Relaxed structures from a DFT study of an O vacancy near the interface of Al2O3 on Si(001)

They can include metastable forms and reference structures, such as a clean host or a free molecule. Learned potentials proposed many of the starting structures, and made any amorphous part.

A periodic cell (Al54H4O92Si104), relaxed in r2SCAN:
254
Lattice="10.8885 0 0 0 10.8885 0 0.0498 0.3116 31.9149" pbc="T T T"
O 4.088 7.124 0.055
Si 0.238 5.398 0.515
Si 5.152 5.958 0.53
Si 6.037 10.437 0.479
Si 8.378 2.589 0.554
Si 2.61 3.276 0.607
Si 3.087 8.297 0.634
Si 7.782 8.789 0.61
Si 10.716 0.448 0.674
Si 6.888 1.347 1.839
Si 1.448 7.01 1.783
Si 6.861 7 1.817
Si 1.46 1.623 1.884
Si 9.637 4.154 1.853
Si 9.532 9.706 1.875
Si 4.124 4.393 1.964
Si 4.339 9.699 1.967
Si 5.539 2.863 3.125
Si 8.272 5.611 3.126
Si 2.883 0.212 3.175
Si 0.08 8.337 3.158
Si 8.246 0.151 3.336
Si 0.069 2.877 3.316
Si 2.741 5.693 3.306
Si 5.578 8.287 3.345
Si 6.911 4.236 4.505
Si 9.614 6.969 4.545
Si 1.474 9.714 4.512
Si 4.197 1.56 4.575
Si 1.434 4.271 4.64
Si 9.622 1.508 4.662
Si 4.161 6.977 4.662
Si 6.925 9.654 4.687
Si 0.132 0.142 5.948
Si 8.25 2.907 5.946
Si 5.556 5.573 5.931
Si 5.541 0.179 5.963
Si 2.827 2.893 5.953
Si 0.073 5.634 5.965
Si 8.301 8.297 5.991
Si 2.806 8.371 5.953
Si 1.48 1.509 7.319
Si 6.919 1.53 7.324
Si 4.204 4.228 7.312
Si 9.617 4.252 7.32
Si 6.917 6.93 7.321
Si 1.466 6.985 7.318
Si 4.18 9.7 7.324
Si 9.675 9.672 7.322
Si 2.829 0.153 8.694
Si 8.305 0.156 8.662
Si 0.104 2.876 8.665
Si 5.556 2.878 8.684
Si 2.849 5.606 8.653
Si 8.277 5.593 8.698
Si 0.128 8.334 8.7
Si 5.556 8.319 8.661
Si 4.213 1.493 10.031
Si 1.485 4.239 10.01
Si 4.21 6.949 10.037
Si 9.647 6.972 10.036
Si 6.949 9.671 10.017
Si 9.646 1.512 10.058
Si 6.918 4.232 10.052
Si 1.481 9.682 10.078
Si 2.84 2.853 11.345
Si 0.124 0.159 11.437
Si 5.606 0.15 11.373
Si 8.253 2.859 11.406
Si 0.14 5.619 11.364
Si 5.601 5.623 11.414
Si 2.848 8.289 11.403
Si 8.288 8.31 11.401
Si 4.228 4.195 12.672
Si 9.628 4.279 12.677
Si 4.288 9.622 12.698
Si 1.538 1.51 12.769
Si 6.924 1.486 12.813
Si 1.501 6.923 12.787
Si 6.977 6.964 12.83
Si 9.632 9.655 12.782
Si 0.112 2.951 13.968
Si 2.913 5.51 14.043
Si 2.958 10.98 14.021
Si 5.531 2.875 14.121
Si 0.118 8.298 14.13
Si 8.359 5.588 14.167
Si 5.604 8.334 14.161
Si 8.261 10.995 14.176
Si 9.708 1.56 15.322
Si 1.498 4.203 15.378
Si 4.256 6.86 15.418
Si 1.6 9.646 15.366
Si 4.178 1.482 15.485
Si 6.939 4.201 15.483
Si 9.676 6.974 15.605
Si 6.879 9.697 15.659
Si 0.625 0.547 16.432
Si 2.271 2.289 16.495
Si 8.215 2.656 16.694
Si 0.529 5.838 16.721
Si 2.736 8.079 16.664
Si 5.913 5.874 16.788
Si 5.747 0.518 16.912
Si 8.113 8.151 16.959
O 1.578 7.025 17.254
O 6.989 6.991 17.349
O 7.196 1.402 17.362
H 10.888 11.023 17.73
O 3.592 8.657 17.905
O 8.842 3.341 18.019
O 2.427 2.595 18.143
H 5.402 5.285 18.117
O 0.311 5.112 18.207
O 8.704 8.772 18.338
O 5.351 0.569 18.605
Al 1.79 0.87 18.905
Al 1.175 3.714 19.037
Al 7.163 0.914 19.182
O 0.539 2.077 19.441
O 2.513 4.934 19.431
O 1.44 10.134 19.424
O 8.897 0.625 19.565
Al 8.252 3.719 19.584
Al 3.648 8.222 19.556
Al 1.044 6.126 19.709
O 7.743 5.427 19.791
Al 8.693 9.664 19.839
O 6.936 2.546 19.858
O 5.214 7.306 19.893
O 10.528 7.196 20.12
O 2.11 7.562 20.135
O 6.956 10.138 20.069
Al 4.574 0.312 20.225
Al 6.01 5.738 20.198
O 3.014 1.104 20.381
Al 10.083 1.601 20.433
Al 0.789 8.852 20.417
O 4.397 9.51 20.544
O 5.054 4.168 20.596
O 0.432 4.663 20.63
Al 8.935 6.593 20.65
Al 3.335 4.381 20.818
Al 6.07 8.719 20.803
O 9.327 3.145 20.854
O 10.093 9.65 20.891
O 7.905 8.019 21.026
Al 6.03 2.839 21.36
O 5.628 1.072 21.576
O 0.199 1.201 21.841
Al 1.987 1.492 21.775
O 2.379 3.24 21.85
O 6.146 6.218 21.906
Al 10.234 4.353 22.008
O 3.278 5.543 22.182
O 8.955 5.628 22.168
O 1.23 9.214 22.23
O 7.134 3.71 22.362
O 6.127 9.138 22.606
Al 10.376 9.764 22.646
Al 4.66 6.4 22.836
Al 6.642 10.957 22.832
Al 8.049 8.319 22.86
O 8.334 10.088 22.905
Al 2.096 4.564 23.075
O 0.547 5.35 23.154
Al 7.186 5.432 23.225
O 3.944 7.938 23.177
O 9.867 8.098 23.197
O 1.969 0.989 23.446
O 10.014 3.023 23.374
Al 2.345 8.634 23.417
Al 8.216 2.948 23.538
O 7.71 1.31 23.768
Al 0.209 1.595 23.761
O 5.224 2.778 23.994
Al 10.816 6.822 24
O 7.517 7.098 24.012
O 5.403 5.518 24.127
O 10.36 10.893 24.103
Al 4.874 9.174 24.202
O 5.556 10.843 24.3
O 2.833 3.978 24.513
O 7.965 4.35 24.564
O 1.402 7.697 24.579
O 3.114 9.717 24.623
Al 8.651 10.849 24.655
Al 4.612 4.163 24.812
Al 2.193 0.367 25.131
Al 5.029 1.451 25.053
O 0.877 1.928 25.477
O 10.156 6.18 25.477
O 8.166 9.322 25.485
O 5.514 8.304 25.625
O 3.408 1.486 25.68
Al 7.237 7.775 25.684
Al 8.773 5.173 25.831
Al 2.16 3.095 25.976
Al 1.858 8.351 26.231
O 8.504 0.74 26.299
O 1.336 10.153 26.357
O 1.69 4.898 26.542
O 7.569 6.19 26.529
O 5.784 2.045 26.581
O 4.39 4.412 26.575
O 3.314 7.372 26.84
O 9.79 4.317 27.005
Al 0.221 5.73 27.052
Al 3.172 5.614 27.196
O 0.663 7.52 27.228
Al 7.258 1.469 27.274
Al 8.134 9.89 27.256
Al 4.981 8.122 27.405
O 7.21 8.381 27.579
O 2.75 2.82 27.663
Al 4.619 2.885 27.718
Al 0.318 10.925 27.656
O 9.85 9.758 27.833
Al 9.588 3.019 28.125
Al 7.493 6.714 28.245
O 6.953 10.935 28.225
O 7.87 2.731 28.281
O 4.567 9.48 28.342
O 10.499 1.535 28.401
O 5.573 6.67 28.373
Al 10.511 8.213 28.49
O 9.293 6.993 28.626
O 1.722 11.009 28.843
O 4.373 1.392 28.875
Al 2.628 1.627 28.933
O 0.463 5.404 28.866
O 5.501 3.838 28.978
O 3.186 5.3 29.026
Al 5.366 10.776 29.128
O 7.863 5.294 29.34
Al 4.918 5.458 29.461
Al 7.152 3.725 29.607
Al 1.707 4.548 29.745
Al 9.681 5.51 29.684
O 9.907 3.589 29.773
O 1.587 2.733 29.939
O 0.478 8.672 29.859
Al 10.803 2.068 30.2
Al 1.405 9.989 30.301
O 5.704 10.887 30.835
O 0.426 0.447 31.031
O 5.543 5.535 31.051
H 8.245 8.729 31.136
O 7.515 3.212 31.193
O 10.212 6.121 31.226
H 3.491 3.015 31.429
O 2.663 9.605 31.376
O 1.596 4.726 31.637
O 9.76 1.957 31.861

A periodic cell (Al54H4O92Si104, charge +2), relaxed in r2SCAN:
254
Lattice="10.8885 0 0 0 10.8885 0 0.0498 0.3116 31.9149" pbc="T T T"
O 4.1 7.119 0.038
Si 6.054 10.442 0.446
Si 8.39 2.594 0.528
Si 0.258 5.405 0.504
Si 5.166 5.956 0.511
Si 2.627 3.276 0.594
Si 3.102 8.299 0.605
Si 7.795 8.789 0.582
Si 10.731 0.455 0.656
Si 6.898 1.351 1.812
Si 9.648 4.158 1.83
Si 1.465 7.018 1.766
Si 6.874 7.003 1.794
Si 9.542 9.708 1.849
Si 1.471 1.627 1.871
Si 4.138 4.395 1.949
Si 4.352 9.705 1.935
Si 5.549 2.861 3.103
Si 8.281 5.611 3.103
Si 0.088 8.339 3.136
Si 2.895 0.21 3.152
Si 8.254 0.151 3.309
Si 0.076 2.88 3.298
Si 2.752 5.695 3.287
Si 5.587 8.291 3.316
Si 6.919 4.236 4.481
Si 9.622 6.97 4.52
Si 1.481 9.713 4.488
Si 9.626 1.508 4.638
Si 4.207 1.559 4.553
Si 1.44 4.273 4.618
Si 4.172 6.982 4.637
Si 6.931 9.655 4.661
Si 0.135 0.139 5.922
Si 5.546 0.175 5.941
Si 2.832 2.893 5.928
Si 8.253 2.904 5.924
Si 0.077 5.633 5.941
Si 5.562 5.573 5.904
Si 2.81 8.368 5.929
Si 8.303 8.296 5.964
Si 1.482 1.509 7.29
Si 6.919 1.529 7.302
Si 4.207 4.23 7.284
Si 9.621 4.251 7.295
Si 6.918 6.93 7.294
Si 1.466 6.984 7.294
Si 4.18 9.699 7.301
Si 9.675 9.671 7.294
Si 8.305 0.15 8.639
Si 0.104 2.871 8.638
Si 2.85 5.602 8.63
Si 5.554 8.316 8.638
Si 2.825 0.149 8.67
Si 5.551 2.879 8.659
Si 8.277 5.59 8.672
Si 0.122 8.33 8.672
Si 4.207 1.494 10.006
Si 9.649 1.506 10.032
Si 1.484 4.23 9.984
Si 6.916 4.23 10.026
Si 4.209 6.945 10.016
Si 9.646 6.968 10.013
Si 6.947 9.665 9.995
Si 1.472 9.674 10.051
Si 5.599 0.147 11.348
Si 2.835 2.845 11.339
Si 0.137 5.611 11.338
Si 0.105 0.138 11.421
Si 8.256 2.854 11.381
Si 5.601 5.615 11.396
Si 2.841 8.289 11.379
Si 8.279 8.299 11.391
Si 4.233 4.186 12.659
Si 9.618 4.281 12.655
Si 4.273 9.632 12.671
Si 1.505 1.5 12.751
Si 6.919 1.482 12.783
Si 1.484 6.928 12.758
Si 6.961 6.958 12.823
Si 9.609 9.65 12.78
Si 0.057 2.929 13.974
Si 2.912 5.512 14.016
Si 2.949 10.965 14.025
Si 5.553 2.885 14.108
Si 0.089 8.279 14.124
Si 8.351 5.573 14.169
Si 5.576 8.343 14.153
Si 8.221 10.979 14.182
Si 1.485 4.2 15.332
Si 9.641 1.551 15.361
Si 4.243 6.857 15.4
Si 1.57 9.62 15.362
Si 4.197 1.498 15.475
Si 6.948 4.183 15.508
Si 9.662 6.956 15.611
Si 6.84 9.681 15.682
Si 0.614 0.593 16.342
Si 2.272 2.316 16.495
Si 0.511 5.793 16.728
Si 2.723 8.054 16.68
Si 8.166 2.638 16.823
Si 5.877 5.843 16.792
Si 5.684 0.492 17.009
Si 8.084 8.131 16.978
O 1.568 6.979 17.235
O 6.964 6.959 17.33
O 7.107 1.392 17.439
H 0.273 0.381 17.79
O 3.591 8.621 17.913
H 5.324 5.242 18.079
O 2.321 2.4 18.174
O 8.749 3.284 18.178
O 0.311 5.032 18.185
O 8.666 8.766 18.342
O 5.242 0.545 18.667
Al 1.712 0.843 19.076
Al 1.092 3.666 19.135
Al 7.082 0.9 19.304
O 1.459 10.054 19.337
O 2.478 4.829 19.442
O 8.829 0.603 19.62
O 0.492 2.047 19.608
Al 3.645 8.165 19.567
Al 1.019 6.092 19.696
Al 8.151 3.653 19.768
O 7.698 5.39 19.84
O 5.2 7.246 19.892
Al 8.645 9.618 19.875
O 6.844 2.487 20.055
O 10.507 7.163 20.066
O 2.096 7.502 20.113
O 6.895 10.098 20.083
Al 4.509 0.256 20.324
Al 5.983 5.692 20.293
Al 0.784 8.812 20.398
O 2.932 1.042 20.487
Al 9.996 1.536 20.545
O 0.36 4.653 20.611
Al 8.922 6.575 20.645
O 4.361 9.442 20.582
O 5.016 4.142 20.712
Al 6.05 8.659 20.849
O 10.106 9.617 20.841
Al 3.296 4.354 20.866
O 9.298 3.096 20.991
O 7.922 8.025 21.024
O 5.553 0.996 21.645
Al 5.909 2.809 21.647
O 0.116 0.986 21.9
Al 1.883 1.483 21.857
O 2.269 3.241 21.87
O 6.142 6.273 21.949
Al 10.248 4.385 22.055
O 3.26 5.529 22.215
O 8.967 5.649 22.175
O 1.283 9.254 22.181
O 7.158 3.771 22.381
O 6.145 9.129 22.627
Al 10.44 9.911 22.593
Al 6.664 10.93 22.821
Al 4.648 6.391 22.877
Al 8.128 8.347 22.875
O 8.361 10.133 22.853
Al 2.061 4.577 23.112
O 0.543 5.409 23.145
O 3.955 7.931 23.193
O 9.929 8.182 23.179
Al 7.208 5.463 23.259
O 10.098 3.034 23.43
Al 2.373 8.678 23.402
O 1.906 1.067 23.536
Al 8.278 2.979 23.515
O 7.714 1.355 23.717
O 5.15 2.76 23.767
Al 0.201 1.611 23.971
Al 10.835 6.899 24.013
O 7.568 7.119 24.015
O 5.424 5.483 24.133
Al 4.915 9.18 24.197
O 10.357 10.903 24.179
O 5.638 10.841 24.323
O 2.815 3.953 24.513
O 3.183 9.801 24.532
O 8.013 4.36 24.568
O 1.435 7.754 24.579
Al 8.642 10.875 24.64
Al 4.597 4.126 24.765
Al 5.079 1.473 24.966
Al 2.277 0.374 25.172
O 8.155 9.354 25.449
O 10.18 6.216 25.475
O 0.893 1.915 25.642
O 5.53 8.297 25.618
O 3.48 1.537 25.653
Al 7.26 7.795 25.691
Al 8.803 5.199 25.837
Al 2.169 3.136 26.027
O 8.522 0.788 26.257
Al 1.87 8.348 26.256
O 1.422 10.152 26.361
O 5.84 2.146 26.459
O 4.389 4.413 26.524
O 1.706 4.924 26.538
O 7.585 6.204 26.523
O 3.332 7.382 26.829
O 9.823 4.338 27.001
Al 0.236 5.753 27.067
Al 7.274 1.518 27.219
Al 3.197 5.628 27.186
O 0.677 7.534 27.238
Al 8.156 9.927 27.226
Al 4.992 8.131 27.394
O 7.258 8.405 27.565
Al 0.359 10.974 27.621
O 2.789 2.848 27.674
Al 4.654 2.904 27.671
O 9.883 9.797 27.775
Al 9.609 3.038 28.123
Al 7.519 6.735 28.24
O 6.955 10.976 28.157
O 7.887 2.758 28.254
O 4.585 9.495 28.319
O 10.513 1.553 28.404
O 5.597 6.692 28.36
Al 10.512 8.253 28.476
O 9.319 7.006 28.611
O 4.425 1.409 28.815
O 1.755 11.041 28.827
Al 2.675 1.649 28.936
O 5.526 3.862 28.934
O 0.488 5.417 28.869
O 3.212 5.318 29.009
Al 5.396 10.791 29.091
O 7.884 5.316 29.337
Al 4.944 5.473 29.443
Al 7.17 3.743 29.587
Al 1.737 4.564 29.738
Al 9.703 5.528 29.682
O 9.924 3.607 29.772
O 0.468 8.715 29.848
O 1.618 2.75 29.935
Al 10.829 2.085 30.187
Al 1.425 10.013 30.278
O 5.729 10.899 30.801
O 0.458 0.469 31.022
O 5.56 5.528 31.037
H 8.262 8.724 31.112
O 7.523 3.213 31.171
O 10.231 6.142 31.223
O 2.682 9.605 31.347
H 3.516 3.011 31.425
O 1.619 4.734 31.634
O 9.774 1.963 31.85

A periodic cell (Al54H4O92Si104, charge +2), relaxed in HSE06:
254
Lattice="10.8885 0 0 0 10.8885 0 0.0498 0.3116 31.9149" pbc="T T T"
O 4.08 7.11 0.099
Si 8.414 2.564 0.537
Si 0.263 5.355 0.49
Si 5.155 5.952 0.544
Si 6.066 10.426 0.486
Si 2.616 3.243 0.613
Si 7.789 8.772 0.649
Si 10.729 0.436 0.653
Si 3.093 8.278 0.692
Si 6.903 1.342 1.835
Si 9.639 4.146 1.845
Si 1.44 6.981 1.793
Si 6.853 6.992 1.847
Si 1.457 1.603 1.895
Si 9.535 9.71 1.891
Si 4.122 4.378 1.968
Si 4.357 9.699 1.982
Si 5.536 2.847 3.124
Si 8.267 5.594 3.132
Si 2.882 0.198 3.185
Si 0.071 8.32 3.162
Si 8.24 0.147 3.345
Si 0.057 2.865 3.316
Si 2.731 5.672 3.312
Si 5.577 8.286 3.366
Si 6.894 4.227 4.508
Si 1.459 9.701 4.514
Si 4.186 1.555 4.583
Si 1.414 4.26 4.643
Si 9.597 6.963 4.55
Si 9.601 1.512 4.67
Si 4.14 6.977 4.662
Si 6.913 9.656 4.701
Si 0.108 0.133 5.943
Si 5.531 5.571 5.923
Si 5.518 0.172 5.975
Si 2.805 2.886 5.956
Si 8.222 2.903 5.958
Si 0.051 5.624 5.968
Si 8.279 8.29 5.997
Si 2.78 8.361 5.959
Si 1.444 1.507 7.315
Si 6.88 1.534 7.338
Si 4.171 4.239 7.305
Si 9.585 4.256 7.327
Si 6.878 6.93 7.318
Si 1.43 6.984 7.324
Si 4.143 9.698 7.33
Si 9.641 9.676 7.321
Si 2.784 0.152 8.695
Si 8.266 0.153 8.668
Si 0.059 2.866 8.665
Si 5.505 2.894 8.684
Si 2.812 5.602 8.659
Si 8.234 5.598 8.7
Si 0.083 8.335 8.698
Si 5.513 8.313 8.665
Si 4.147 1.52 10.026
Si 1.436 4.23 10.005
Si 4.165 6.949 10.05
Si 9.59 6.991 10.037
Si 6.893 9.677 10.017
Si 9.599 1.511 10.07
Si 6.875 4.237 10.053
Si 1.423 9.687 10.077
Si 5.547 0.182 11.348
Si 0.072 5.611 11.338
Si 2.764 2.847 11.381
Si 8.195 2.854 11.419
Si 5.562 5.618 11.426
Si 2.789 8.303 11.399
Si 8.231 8.332 11.423
Si 0.058 0.147 11.461
Si 4.191 4.176 12.675
Si 9.566 4.287 12.673
Si 1.406 6.932 12.746
Si 4.202 9.697 12.66
Si 1.425 1.512 12.82
Si 6.85 1.484 12.826
Si 6.919 6.982 12.843
Si 9.539 9.698 12.834
Si 10.84 2.936 14.046
Si 2.85 5.529 13.973
Si 10.896 8.269 14.123
Si 5.534 8.437 14.099
Si 2.883 10.978 14.081
Si 5.462 2.854 14.158
Si 8.299 5.568 14.184
Si 8.174 0.159 14.272
Si 1.472 4.189 15.308
Si 4.169 6.962 15.258
Si 1.441 9.63 15.362
Si 9.493 1.68 15.546
Si 6.856 4.206 15.494
Si 4.123 1.473 15.582
Si 9.605 6.955 15.642
Si 6.783 9.699 15.71
Si 0.484 0.601 16.356
Si 2.153 2.291 16.543
Si 5.709 5.878 16.627
Si 2.72 8.137 16.63
Si 0.495 5.764 16.689
Si 7.955 8.076 16.986
Si 5.647 0.461 17.114
Si 7.938 2.792 17.061
O 1.66 6.927 17.344
O 6.847 6.882 17.335
O 6.941 1.486 17.564
H 4.865 5.266 17.675
O 3.676 8.812 17.736
H 0.2 0.308 17.805
O 2.062 2.353 18.204
O 0.41 5.012 18.157
O 8.527 8.743 18.345
O 8.214 3.438 18.499
O 5.279 0.357 18.778
Al 1.624 6.201 19.106
Al 1.528 0.785 19.188
O 1.545 9.917 19.22
Al 1.01 3.582 19.276
Al 4.064 8.434 19.363
Al 6.859 1.098 19.538
O 2.497 4.633 19.496
O 0.236 1.952 19.677
O 3.167 6.968 19.742
O 5.763 7.983 19.676
O 8.519 0.47 19.753
O 5.651 5.162 19.793
Al 8.745 9.557 19.853
O 8.26 5.725 20.016
O 0.37 7.138 20.02
Al 3.959 5.351 20.134
Al 6.681 6.538 20.146
Al 7.58 3.92 20.157
O 6.364 2.556 20.347
O 2.771 1.056 20.408
Al 0.853 8.869 20.396
Al 4.445 0.421 20.537
O 0.097 4.532 20.537
Al 9.925 5.959 20.611
Al 9.727 1.528 20.658
O 4.206 9.556 20.728
O 10.199 9.569 20.751
O 6.275 10.91 21.048
O 8.907 3.011 21.107
O 7.803 8.644 21.058
Al 5.988 9.071 21.104
O 3.825 5.324 21.939
O 6.344 6.686 21.909
O 4.469 1.668 21.967
Al 2.676 1.755 22.037
O 10.453 0.823 22.086
O 1.801 3.283 22.127
O 7.009 4.198 22.093
O 1.378 9.164 22.091
Al 5.948 2.695 22.211
Al 0.073 4.311 22.309
O 9.676 5.714 22.372
Al 10.571 9.941 22.563
Al 4.833 6.521 22.769
O 7.349 1.744 22.886
Al 8.455 3.18 22.897
Al 2.545 4.642 22.943
Al 8.16 8.443 22.852
O 6.15 9.155 22.881
Al 6.798 10.952 22.912
O 1.129 5.61 23.042
O 9.959 8.268 23.074
O 3.954 7.905 23.225
O 1.914 0.867 23.304
Al 7.213 5.609 23.261
O 8.364 10.202 23.295
O 10.223 3.072 23.377
Al 2.401 8.684 23.414
Al 0.244 1.532 23.702
Al 10.843 6.831 23.765
O 5.439 2.964 24.016
O 7.74 7.178 24.024
O 5.554 5.671 24.103
O 8.094 4.366 24.28
Al 4.943 9.243 24.29
O 10.664 10.725 24.301
O 5.696 10.959 24.356
O 3.109 4.089 24.465
O 1.369 7.838 24.545
O 3.206 9.795 24.572
Al 4.813 4.336 24.891
Al 9.042 10.523 24.921
Al 5.116 1.553 25.015
Al 2.183 0.389 25.077
O 10.318 6.052 25.272
O 3.457 1.568 25.442
O 1.007 1.948 25.375
Al 8.897 5.098 25.633
Al 7.334 7.722 25.709
O 5.629 8.326 25.666
O 8.423 9.148 25.797
Al 2.309 3.096 25.868
O 8.548 0.885 26.016
Al 1.866 8.32 26.213
O 1.457 10.141 26.42
O 1.824 4.85 26.501
O 7.716 6.117 26.457
O 5.834 2.039 26.567
O 4.534 4.45 26.621
O 3.358 7.37 26.838
O 9.861 4.269 26.889
Al 0.308 5.65 26.911
Al 7.35 1.399 27.137
Al 3.258 5.614 27.223
O 0.664 7.447 27.165
Al 5.07 8.075 27.45
Al 8.178 9.656 27.517
O 2.884 2.741 27.57
Al 4.715 2.862 27.732
O 7.16 8.241 27.699
Al 0.43 10.842 27.729
Al 9.669 2.966 28.018
O 9.921 9.719 27.958
O 7.955 2.635 28.2
Al 7.538 6.564 28.209
O 7.056 10.891 28.162
O 10.588 1.486 28.339
O 5.59 6.528 28.32
O 4.666 9.428 28.397
Al 10.607 8.106 28.509
O 9.307 6.977 28.662
O 0.506 5.359 28.78
O 4.456 1.357 28.866
Al 2.712 1.611 28.894
O 1.814 10.993 28.899
O 5.583 3.766 29.015
O 3.237 5.233 29.037
Al 5.444 10.755 29.13
O 7.938 5.182 29.279
Al 7.26 3.605 29.549
Al 4.975 5.374 29.481
Al 9.74 5.447 29.621
O 9.962 3.526 29.686
Al 1.729 4.525 29.718
O 0.657 8.6 29.807
O 1.649 2.713 29.879
Al 10.865 2.027 30.136
Al 1.472 9.961 30.328
O 5.805 10.878 30.829
O 0.429 0.41 31.014
O 5.569 5.55 31.07
O 7.57 3.161 31.165
O 10.271 6.043 31.171
H 8.265 8.7 31.186
H 3.497 2.951 31.456
O 2.665 9.624 31.477
O 1.611 4.676 31.634
O 9.807 1.959 31.853
